Relaxed crystal structures

YZr2Pd9 (P4/mmm), relaxed in r2SCAN:
{"group": "P4/mmm", "cell": {"a": 4.023, "c": 12.113}, "sites": [["Y", "1a", 0, 0, 0], ["Zr", "2g", 0, 0, 0.3337], ["Pd", "1c", 0.5, 0.5, 0], ["Pd", "2e", 0, 0.5, 0.5], ["Pd", "2h", 0.5, 0.5, 0.3374], ["Pd", "4i", 0, 0.5, 0.1748]]}

ZrPd6Au (P4/mmm), relaxed in r2SCAN:
{"group": "P4/mmm", "cell": {"a": 5.617, "c": 4.005}, "sites": [["Zr", "1a", 0, 0, 0], ["Pd", "2f", 0, 0.5, 0], ["Pd", "4k", 0.248, 0.248, 0.5], ["Au", "1c", 0.5, 0.5, 0]]}

ZrPd6Au (P4/mmm), relaxed in PBEsol:
{"group": "P4/mmm", "cell": {"a": 5.567, "c": 3.977}, "sites": [["Zr", "1a", 0, 0, 0], ["Pd", "2f", 0, 0.5, 0], ["Pd", "4k", 0.2487, 0.2487, 0.5], ["Au", "1c", 0.5, 0.5, 0]]}

ZrPd6Au (P4/mmm), relaxed in r2SCAN:
{"group": "P4/mmm", "cell": {"a": 3.967, "c": 8.041}, "sites": [["Zr", "1a", 0, 0, 0], ["Au", "1b", 0, 0, 0.5], ["Pd", "1c", 0.5, 0.5, 0], ["Pd", "1d", 0.5, 0.5, 0.5], ["Pd", "4i", 0, 0.5, 0.2456]]}
